Relaxed structures from a DFT study of Bi on Al's site at the 1/2⟨110⟩ edge dislocation in Al (Fm-3m)

They can include metastable forms and reference structures, such as a clean host or a free molecule. Learned potentials proposed many of the starting structures, and made any amorphous part.

The defect in the dipole's cell (Al743Bi), relaxed in PBEsol with the first 504 atoms held:
744
Lattice="44.2214 0 0 0.0733 27.8419 2.4589 0 0 9.8355" pbc="T T T"
Al 5.705 1.381 0.748
Al 17.616 1.38 0.744
Al 8.663 1.494 0.717
Al 11.652 1.538 0.703
Al 14.649 1.497 0.713
Al 41.128 0.952 0.814
Al 44.054 1.094 0.795
Al 2.763 1.239 0.775
Al 20.571 1.227 0.774
Al 29.549 7.71 0.784
Al 32.38 7.662 0.786
Al 35.214 7.672 0.785
Al 38.047 7.735 0.78
Al 26.724 7.805 0.781
Al 40.875 7.838 0.775
Al 23.913 7.932 0.781
Al 43.688 7.966 0.775
Al 2.254 8.104 0.787
Al 21.132 8.079 0.795
Al 18.395 8.247 0.841
Al 4.997 8.258 0.827
Al 7.69 8.405 0.917
Al 15.707 8.394 0.939
Al 10.361 8.413 1.019
Al 13.035 8.398 1.031
Al 7.086 3.719 1.524
Al 16.238 3.718 1.517
Al 10.112 3.793 1.476
Al 13.195 3.79 1.47
Al 39.597 3.172 1.621
Al 42.499 3.298 1.605
Al 1.188 3.435 1.587
Al 22.164 3.411 1.589
Al 4.118 3.578 1.564
Al 19.221 3.568 1.561
Al 30.992 10.008 1.591
Al 33.796 9.988 1.591
Al 36.602 10.023 1.591
Al 28.193 10.083 1.593
Al 39.405 10.11 1.591
Al 25.406 10.202 1.598
Al 42.198 10.234 1.595
Al 0.751 10.38 1.605
Al 22.637 10.352 1.61
Al 3.505 10.539 1.625
Al 19.889 10.521 1.634
Al 41.995 17.297 1.618
Al 0.529 17.454 1.637
Al 3.306 17.599 1.646
Al 20.097 17.596 1.641
Al 6.101 17.719 1.649
Al 17.312 17.719 1.646
Al 8.904 17.8 1.65
Al 11.71 17.828 1.65
Al 14.514 17.8 1.649
Al 6.241 10.697 1.658
Al 17.155 10.689 1.668
Al 8.977 10.79 1.696
Al 11.7 10.8 1.716
Al 14.421 10.78 1.704
Al 11.655 6.036 2.095
Al 8.524 6.027 2.199
Al 14.783 6.018 2.173
Al 5.454 5.922 2.335
Al 17.883 5.912 2.322
Al 32.364 5.342 2.441
Al 29.497 5.393 2.436
Al 35.23 5.352 2.439
Al 38.097 5.42 2.431
Al 26.625 5.492 2.425
Al 40.967 5.527 2.42
Al 23.745 5.62 2.411
Al 43.842 5.652 2.407
Al 2.512 5.784 2.388
Al 20.845 5.761 2.386
Al 37.968 12.394 2.403
Al 40.745 12.508 2.413
Al 24.095 12.63 2.425
Al 43.51 12.657 2.426
Al 2.047 12.819 2.445
Al 21.346 12.799 2.448
Al 1.468 26.739 2.443
Al 4.394 26.88 2.424
Al 19.069 26.879 2.423
Al 7.321 27.003 2.404
Al 16.133 27.007 2.401
Al 4.802 12.976 2.467
Al 18.598 12.964 2.473
Al 7.563 13.094 2.491
Al 10.326 13.146 2.512
Al 13.083 13.143 2.515
Al 15.841 13.085 2.497
Al 43.249 19.729 2.456
Al 1.818 19.867 2.466
Al 4.633 19.992 2.464
Al 18.784 19.995 2.46
Al 7.463 20.091 2.46
Al 10.297 20.148 2.455
Al 13.13 20.15 2.454
Al 15.961 20.096 2.456
Al 42.76 26.595 2.463
Al 1.297 1.166 3.244
Al 4.233 1.311 3.221
Al 19.095 1.305 3.219
Al 7.181 1.444 3.191
Al 16.135 1.446 3.186
Al 10.153 1.526 3.166
Al 13.155 1.528 3.164
Al 30.964 7.679 3.245
Al 33.797 7.66 3.245
Al 36.631 7.697 3.241
Al 28.135 7.753 3.241
Al 39.463 7.782 3.236
Al 25.316 7.866 3.239
Al 42.284 7.9 3.233
Al 0.865 8.034 3.237
Al 22.517 8.003 3.244
Al 42.077 14.936 3.246
Al 42.591 1.023 3.263
Al 3.632 8.179 3.261
Al 19.757 8.16 3.271
Al 6.349 8.34 3.325
Al 17.047 8.333 3.343
Al 0.611 15.098 3.266
Al 20.027 15.244 3.281
Al 3.373 15.255 3.282
Al 6.145 15.385 3.292
Al 17.263 15.379 3.293
Al 8.927 15.467 3.3
Al 11.709 15.494 3.305
Al 14.488 15.464 3.302
Al 0.233 22.114 3.297
Al 3.112 22.243 3.283
Al 5.983 22.359 3.272
Al 8.851 22.444 3.263
Al 14.583 22.448 3.261
Al 17.453 22.364 3.269
Al 11.717 22.477 3.258
Al 9.027 8.428 3.433
Al 11.697 8.394 3.499
Al 14.37 8.41 3.452
Al 11.652 3.796 3.923
Al 2.65 3.506 4.036
Al 20.697 3.488 4.035
Al 17.735 3.647 4
Al 5.596 3.651 4.005
Al 8.59 3.769 3.958
Al 14.726 3.768 3.95
Al 32.394 9.991 4.05
Al 35.199 9.999 4.049
Al 38.005 10.061 4.05
Al 38.147 3.118 4.088
Al 41.047 3.233 4.072
Al 23.627 3.337 4.059
Al 43.952 3.366 4.055
Al 29.592 10.04 4.051
Al 26.798 10.138 4.054
Al 40.803 10.168 4.051
Al 24.019 10.274 4.062
Al 43.587 10.305 4.057
Al 21.261 10.434 4.079
Al 2.13 10.458 4.072
Al 4.874 10.62 4.099
Al 18.521 10.609 4.109
Al 15.787 10.747 4.146
Al 7.609 10.757 4.136
Al 43.371 17.377 4.088
Al 1.915 17.529 4.102
Al 4.702 17.663 4.107
Al 18.706 17.662 4.103
Al 7.502 17.765 4.108
Al 10.307 17.821 4.109
Al 13.113 17.821 4.108
Al 15.914 17.766 4.107
Al 42.873 24.327 4.119
Al 1.567 24.467 4.101
Al 4.472 24.598 4.084
Al 18.979 24.6 4.082
Al 7.372 24.71 4.068
Al 16.072 24.715 4.065
Al 10.271 24.779 4.057
Al 13.17 24.782 4.056
Al 10.341 10.801 4.169
Al 13.059 10.794 4.173
Al 10.096 6.039 4.586
Al 13.213 6.032 4.57
Al 6.968 5.985 4.738
Al 16.353 5.978 4.715
Al 19.376 5.836 4.822
Al 3.973 5.853 4.828
Al 11.724 27.094 4.846
Al 33.797 5.339 4.899
Al 28.062 5.438 4.89
Al 36.663 5.38 4.894
Al 39.532 5.47 4.885
Al 25.187 5.554 4.878
Al 42.403 5.588 4.873
Al 1.063 5.718 4.858
Al 22.299 5.689 4.859
Al 39.358 12.445 4.867
Al 42.129 12.58 4.878
Al 0.669 12.738 4.894
Al 22.72 12.714 4.894
Al 3.424 12.899 4.914
Al 19.973 12.884 4.919
Al 6.181 13.042 4.938
Al 17.221 13.032 4.944
Al 0.419 19.799 4.922
Al 3.223 19.931 4.925
Al 6.047 20.046 4.921
Al 17.374 20.05 4.917
Al 8.88 20.126 4.916
Al 14.546 20.129 4.914
Al 11.713 20.156 4.913
Al 41.292 26.522 4.933
Al 44.226 26.667 4.911
Al 2.931 26.811 4.892
Al 20.538 26.804 4.893
Al 5.857 26.946 4.872
Al 17.601 26.947 4.871
Al 8.787 27.05 4.854
Al 14.664 27.054 4.852
Al 8.945 13.128 4.961
Al 14.462 13.121 4.967
Al 11.705 13.151 4.976
Al 8.663 1.494 5.635
Al 11.652 1.538 5.621
Al 14.649 1.497 5.631
Al 41.128 0.952 5.732
Al 44.054 1.094 5.713
Al 2.763 1.239 5.692
Al 20.571 1.227 5.692
Al 5.705 1.381 5.666
Al 17.616 1.38 5.662
Al 29.549 7.71 5.702
Al 32.38 7.662 5.704
Al 35.214 7.672 5.702
Al 38.047 7.735 5.698
Al 26.724 7.805 5.698
Al 40.875 7.838 5.693
Al 23.913 7.932 5.698
Al 43.688 7.966 5.693
Al 2.254 8.104 5.704
Al 21.132 8.079 5.712
Al 4.997 8.258 5.745
Al 40.7 14.858 5.694
Al 43.454 15.017 5.716
Al 1.99 15.178 5.734
Al 21.405 15.164 5.73
Al 4.758 15.325 5.746
Al 18.647 15.317 5.747
Al 1.674 22.179 5.749
Al 4.548 22.304 5.736
Al 18.89 22.308 5.734
Al 7.418 22.407 5.726
Al 16.018 22.412 5.723
Al 10.284 22.468 5.719
Al 13.15 22.47 5.718
Al 18.395 8.247 5.759
Al 7.69 8.405 5.835
Al 7.536 15.433 5.756
Al 15.876 15.428 5.757
Al 10.318 15.488 5.762
Al 13.099 15.486 5.763
Al 43.008 22.048 5.767
Al 10.361 8.413 5.937
Al 13.035 8.397 5.948
Al 15.707 8.394 5.856
Al 7.086 3.719 6.442
Al 16.238 3.718 6.435
Al 10.112 3.792 6.393
Al 13.195 3.789 6.388
Al 39.597 3.172 6.539
Al 42.499 3.298 6.522
Al 1.188 3.435 6.505
Al 22.164 3.411 6.507
Al 4.118 3.578 6.481
Al 19.221 3.568 6.479
Al 30.992 10.008 6.509
Al 33.796 9.988 6.508
Al 36.602 10.023 6.508
Al 28.193 10.083 6.511
Al 39.405 10.11 6.509
Al 25.406 10.202 6.516
Al 42.198 10.234 6.512
Al 0.751 10.38 6.522
Al 22.637 10.352 6.528
Al 3.505 10.539 6.543
Al 41.995 17.297 6.536
Al 5.922 24.658 6.534
Al 17.525 24.662 6.532
Al 8.822 24.752 6.52
Al 11.72 24.79 6.514
Al 14.621 24.756 6.518
Al 19.889 10.521 6.552
Al 6.241 10.697 6.576
Al 17.155 10.689 6.586
Al 8.977 10.79 6.614
Al 11.7 10.8 6.634
Al 14.421 10.78 6.622
Al 0.529 17.454 6.555
Al 3.306 17.599 6.564
Al 20.097 17.596 6.559
Al 6.101 17.719 6.567
Al 17.312 17.719 6.564
Al 8.904 17.8 6.567
Al 11.71 17.828 6.567
Al 14.514 17.8 6.566
Al 0.112 24.398 6.568
Al 3.02 24.534 6.551
Al 11.655 6.036 7.013
Al 8.525 6.027 7.116
Al 14.782 6.018 7.09
Al 17.883 5.912 7.24
Al 38.097 5.42 7.349
Al 26.625 5.492 7.343
Al 40.967 5.527 7.338
Al 23.745 5.62 7.328
Al 43.842 5.652 7.325
Al 2.512 5.784 7.306
Al 20.845 5.761 7.304
Al 5.454 5.922 7.253
Al 37.968 12.394 7.321
Al 40.745 12.508 7.331
Al 24.095 12.63 7.343
Al 43.51 12.657 7.344
Al 4.394 26.88 7.342
Al 19.069 26.879 7.341
Al 7.321 27.003 7.321
Al 16.133 27.007 7.319
Al 10.255 27.081 7.307
Al 13.195 27.084 7.307
Al 32.364 5.342 7.358
Al 29.497 5.393 7.354
Al 35.23 5.352 7.356
Al 2.047 12.819 7.362
Al 21.346 12.799 7.365
Al 4.802 12.976 7.385
Al 18.598 12.964 7.391
Al 7.563 13.094 7.408
Al 10.326 13.146 7.43
Al 13.083 13.143 7.433
Al 15.841 13.085 7.415
Al 43.249 19.729 7.374
Al 1.818 19.867 7.383
Al 4.633 19.992 7.382
Al 18.784 19.995 7.377
Al 7.463 20.091 7.377
Al 10.297 20.148 7.373
Al 13.13 20.15 7.372
Al 15.961 20.096 7.374
Al 42.76 26.595 7.38
Al 1.468 26.739 7.361
Al 4.233 1.311 8.139
Al 19.095 1.305 8.136
Al 7.181 1.444 8.108
Al 16.135 1.446 8.104
Al 10.153 1.526 8.083
Al 13.154 1.528 8.081
Al 42.591 1.023 8.18
Al 1.297 1.166 8.161
Al 30.964 7.68 8.162
Al 33.797 7.66 8.162
Al 36.631 7.697 8.159
Al 28.135 7.753 8.158
Al 39.463 7.782 8.153
Al 25.316 7.866 8.156
Al 42.284 7.9 8.15
Al 0.865 8.034 8.155
Al 22.518 8.003 8.161
Al 3.632 8.179 8.178
Al 19.757 8.159 8.188
Al 6.349 8.34 8.242
Al 42.077 14.936 8.164
Al 0.611 15.098 8.184
Al 20.027 15.244 8.198
Al 3.373 15.255 8.199
Al 6.145 15.385 8.21
Al 17.263 15.379 8.211
Al 8.927 15.467 8.218
Al 11.709 15.494 8.223
Al 14.488 15.464 8.22
Al 0.233 22.114 8.215
Al 3.112 22.243 8.201
Al 5.983 22.359 8.19
Al 8.851 22.444 8.18
Al 14.583 22.448 8.178
Al 17.453 22.364 8.187
Al 11.717 22.477 8.176
Al 17.047 8.334 8.26
Al 9.026 8.428 8.35
Al 11.697 8.394 8.416
Al 14.37 8.41 8.369
Al 11.652 3.796 8.841
Al 17.735 3.647 8.917
Al 5.597 3.651 8.922
Al 8.59 3.769 8.875
Al 14.726 3.768 8.867
Al 38.147 3.118 9.005
Al 41.047 3.233 8.989
Al 23.627 3.337 8.976
Al 43.952 3.366 8.972
Al 2.649 3.506 8.953
Al 20.697 3.488 8.953
Al 29.592 10.04 8.968
Al 32.394 9.991 8.967
Al 35.199 9.999 8.967
Al 26.798 10.138 8.971
Al 38.005 10.061 8.967
Al 40.803 10.168 8.969
Al 24.019 10.274 8.979
Al 43.587 10.305 8.975
Al 21.261 10.434 8.996
Al 2.13 10.458 8.99
Al 4.874 10.62 9.017
Al 18.522 10.609 9.026
Al 43.371 17.377 9.005
Al 1.915 17.529 9.019
Al 4.702 17.663 9.024
Al 18.706 17.662 9.021
Al 7.502 17.765 9.025
Al 10.307 17.821 9.026
Al 13.113 17.821 9.025
Al 15.914 17.766 9.024
Al 42.874 24.327 9.037
Al 1.567 24.467 9.018
Al 4.472 24.598 9.001
Al 18.979 24.6 8.999
Al 7.372 24.71 8.985
Al 16.072 24.715 8.983
Al 10.271 24.779 8.975
Al 13.17 24.782 8.974
Al 15.787 10.747 9.063
Al 7.609 10.757 9.053
Al 10.341 10.801 9.086
Al 13.059 10.794 9.09
Al 10.095 6.039 9.503
Al 13.213 6.032 9.488
Al 16.352 5.978 9.631
Al 19.376 5.836 9.739
Al 3.973 5.853 9.745
Al 6.968 5.985 9.654
Al 33.797 5.339 9.816
Al 28.062 5.438 9.807
Al 36.663 5.38 9.811
Al 39.532 5.47 9.802
Al 25.187 5.554 9.795
Al 42.403 5.588 9.79
Al 1.063 5.718 9.775
Al 22.299 5.689 9.777
Al 39.358 12.445 9.784
Al 42.129 12.58 9.795
Al 0.669 12.738 9.811
Al 22.72 12.714 9.812
Al 3.424 12.899 9.832
Al 19.973 12.884 9.837
Al 0.419 19.799 9.839
Al 3.223 19.932 9.842
Al 6.047 20.046 9.838
Al 17.374 20.05 9.834
Al 8.88 20.126 9.833
Al 14.546 20.129 9.831
Al 11.713 20.156 9.83
Al 44.226 26.667 9.828
Al 2.931 26.811 9.81
Al 20.538 26.804 9.81
Al 5.857 26.946 9.79
Al 17.601 26.948 9.788
Al 8.787 27.05 9.771
Al 11.724 27.094 9.764
Al 14.664 27.054 9.77
Al 6.181 13.042 9.855
Al 17.221 13.032 9.861
Al 8.945 13.128 9.878
Al 14.462 13.122 9.884
Al 11.705 13.151 9.893
Al 41.292 26.522 9.85
Al 40.7 14.858 10.611
Al 43.454 15.017 10.633
Al 21.405 15.164 10.648
Al 7.418 22.407 10.643
Al 16.018 22.412 10.64
Al 10.284 22.468 10.636
Al 13.15 22.47 10.635
Al 1.99 15.178 10.651
Al 4.758 15.325 10.664
Al 18.647 15.317 10.664
Al 7.536 15.433 10.673
Al 15.876 15.428 10.674
Al 10.318 15.488 10.68
Al 13.099 15.486 10.681
Al 43.008 22.048 10.684
Al 1.674 22.179 10.666
Al 4.548 22.304 10.654
Al 18.89 22.308 10.651
Al 17.525 24.662 11.449
Al 8.822 24.751 11.437
Al 11.72 24.79 11.431
Al 14.621 24.756 11.435
Al 0.112 24.398 11.485
Al 3.02 24.534 11.468
Al 5.922 24.658 11.452
Al 10.255 27.081 12.225
Al 13.195 27.084 12.224
Al 32.338 0.704 0.82
Al 29.412 0.771 0.809
Al 35.297 0.771 0.837
Al 38.217 0.846 0.828
Al 26.45 0.933 0.807
Al 23.513 1.077 0.793
Al 30.903 3.046 1.623
Al 33.795 3.025 1.63
Al 28.006 3.133 1.614
Al 36.701 3.088 1.632
Al 25.087 3.271 1.606
Al 31.057 16.951 1.562
Al 33.784 16.969 1.551
Al 36.516 17.022 1.576
Al 28.317 17.072 1.583
Al 39.25 17.146 1.601
Al 25.595 17.272 1.614
Al 22.855 17.44 1.631
Al 32.437 19.346 2.281
Al 35.095 19.337 2.314
Al 32.404 12.311 2.403
Al 35.188 12.325 2.402
Al 29.622 12.364 2.407
Al 26.851 12.475 2.413
Al 29.751 19.309 2.356
Al 37.77 19.435 2.387
Al 27.09 19.553 2.414
Al 40.485 19.579 2.437
Al 24.354 19.713 2.448
Al 22 26.733 2.442
Al 21.583 19.863 2.46
Al 30.916 26.225 2.474
Al 33.985 26.32 2.52
Al 36.92 26.369 2.503
Al 27.87 26.451 2.482
Al 39.844 26.468 2.482
Al 24.935 26.585 2.457
Al 22.043 1.151 3.244
Al 33.793 14.644 3.203
Al 31.031 14.656 3.214
Al 36.56 14.687 3.214
Al 28.27 14.755 3.225
Al 39.321 14.793 3.229
Al 25.518 14.906 3.241
Al 30.876 0.736 3.263
Al 33.807 0.717 3.284
Al 27.939 0.841 3.263
Al 36.755 0.8 3.293
Al 39.676 0.898 3.281
Al 24.984 1.001 3.26
Al 22.776 15.078 3.263
Al 26.065 21.962 3.314
Al 41.583 21.975 3.315
Al 23.184 22.109 3.293
Al 20.315 22.245 3.28
Al 38.672 21.853 3.359
Al 29.045 21.788 3.49
Al 35.709 21.757 3.457
Al 32.594 21.749 3.672
Al 29.693 17.032 4.038
Al 32.415 16.99 4.01
Al 35.149 16.983 4.022
Al 37.882 17.078 4.048
Al 32.35 3.021 4.089
Al 35.245 3.045 4.09
Al 29.455 3.078 4.08
Al 26.549 3.196 4.069
Al 26.959 17.177 4.058
Al 40.619 17.22 4.071
Al 24.227 17.356 4.081
Al 21.477 17.52 4.096
Al 30.844 23.937 4.141
Al 27.715 24.16 4.144
Al 39.971 24.194 4.137
Al 24.792 24.321 4.117
Al 21.88 24.464 4.097
Al 34.108 24.018 4.203
Al 37.047 24.091 4.171
Al 33.766 19.334 4.745
Al 31.097 19.437 4.726
Al 36.43 19.374 4.812
Al 30.932 5.355 4.897
Al 31.012 12.33 4.863
Al 33.798 12.312 4.859
Al 28.234 12.414 4.867
Al 36.581 12.352 4.861
Al 25.469 12.549 4.877
Al 28.422 19.434 4.857
Al 39.121 19.508 4.876
Al 25.721 19.63 4.893
Al 41.86 19.651 4.909
Al 22.973 19.792 4.916
Al 20.186 19.931 4.919
Al 32.426 26.234 4.92
Al 29.411 26.319 4.907
Al 26.413 26.506 4.931
Al 23.471 26.658 4.909
Al 35.443 26.33 4.977
Al 38.379 26.414 4.952
Al 32.341 0.706 5.745
Al 29.41 0.773 5.729
Al 35.28 0.752 5.747
Al 38.215 0.845 5.748
Al 26.464 0.918 5.719
Al 23.514 1.075 5.712
Al 32.412 14.643 5.66
Al 29.649 14.697 5.675
Al 35.177 14.656 5.666
Al 37.942 14.734 5.681
Al 26.892 14.825 5.689
Al 24.147 14.992 5.711
Al 21.749 22.179 5.744
Al 27.505 21.873 5.792
Al 40.133 21.913 5.791
Al 24.624 22.038 5.76
Al 37.192 21.805 5.863
Al 34.225 21.745 5.953
Al 30.829 21.793 6.066
Al 30.903 3.038 6.548
Al 33.796 3.025 6.549
Al 28.005 3.133 6.533
Al 36.698 3.082 6.547
Al 25.089 3.267 6.521
Al 31.056 17.006 6.468
Al 33.782 16.972 6.471
Al 36.514 17.023 6.495
Al 28.324 17.094 6.507
Al 39.248 17.147 6.519
Al 25.597 17.269 6.53
Al 22.856 17.439 6.549
Al 29.252 24.056 6.544
Al 20.428 24.535 6.549
Al 32.513 23.978 6.566
Al 38.51 24.138 6.611
Al 26.266 24.243 6.593
Al 41.427 24.262 6.589
Al 23.336 24.392 6.564
Al 35.562 24.058 6.659
Al 35.087 19.341 7.232
Al 32.419 19.372 7.173
Al 32.405 12.311 7.317
Al 35.192 12.321 7.319
Al 29.621 12.362 7.321
Al 26.848 12.472 7.329
Al 29.773 19.398 7.254
Al 37.765 19.439 7.306
Al 27.082 19.542 7.334
Al 30.919 26.3 7.339
Al 40.483 19.58 7.354
Al 24.352 19.713 7.366
Al 21.583 19.864 7.378
Al 33.924 26.278 7.416
Al 27.921 26.412 7.38
Al 36.915 26.367 7.423
Al 39.84 26.467 7.401
Al 24.942 26.581 7.378
Al 22.004 26.733 7.36
Al 31.031 14.648 8.117
Al 33.801 14.628 8.117
Al 28.262 14.739 8.136
Al 36.56 14.689 8.133
Al 39.321 14.793 8.147
Al 30.875 0.713 8.199
Al 33.809 0.718 8.201
Al 27.939 0.842 8.18
Al 36.752 0.798 8.206
Al 39.677 0.898 8.198
Al 24.987 1 8.173
Al 22.043 1.151 8.161
Al 25.517 14.906 8.158
Al 22.775 15.077 8.181
Al 28.944 21.809 8.224
Al 26.051 21.961 8.232
Al 41.581 21.975 8.233
Al 23.181 22.111 8.211
Al 20.315 22.245 8.198
Al 32.725 21.783 8.345
Al 38.672 21.856 8.278
Al 35.691 21.768 8.382
Al 32.434 16.929 8.914
Al 29.677 16.979 8.937
Al 35.147 16.991 8.941
Al 30.862 24.054 8.863
Al 32.35 3.021 9.005
Al 35.246 3.047 9.006
Al 29.455 3.078 8.996
Al 26.548 3.198 8.985
Al 37.88 17.081 8.965
Al 26.959 17.181 8.977
Al 40.618 17.221 8.987
Al 24.228 17.356 9
Al 21.477 17.52 9.013
Al 27.771 24.162 9.049
Al 24.802 24.319 9.032
Al 21.881 24.465 9.015
Al 34.034 24.036 9.119
Al 37.033 24.088 9.086
Al 39.97 24.196 9.055
Al 31.103 19.192 9.655
Al 33.746 19.365 9.651
Al 36.421 19.378 9.73
Al 30.932 5.359 9.813
Al 31.013 12.33 9.777
Al 33.8 12.308 9.778
Al 28.232 12.409 9.784
Al 36.582 12.351 9.779
Al 25.468 12.546 9.794
Al 28.437 19.444 9.753
Al 39.117 19.509 9.793
Al 25.725 19.629 9.813
Al 41.859 19.651 9.826
Al 22.974 19.791 9.833
Al 20.185 19.931 9.837
Al 29.426 26.314 9.842
Al 26.425 26.5 9.836
Al 23.472 26.657 9.826
Al 32.41 26.23 9.869
Al 35.432 26.323 9.881
Al 38.378 26.412 9.871
Al 32.414 14.627 10.579
Al 29.647 14.681 10.592
Al 35.178 14.655 10.584
Al 37.942 14.734 10.598
Al 26.889 14.818 10.607
Al 24.148 14.993 10.629
Al 27.505 21.878 10.717
Al 40.132 21.912 10.709
Al 24.624 22.037 10.678
Al 21.748 22.178 10.663
Al 37.189 21.803 10.776
Bi 30.852 21.868 10.777
Al 34.187 21.746 10.917
Al 38.512 24.137 11.527
Al 26.241 24.247 11.5
Al 41.429 24.261 11.506
Al 23.332 24.392 11.481
Al 20.426 24.535 11.466
Al 32.64 24.048 11.648
Al 29.135 24.131 11.57
Al 35.581 24.053 11.56
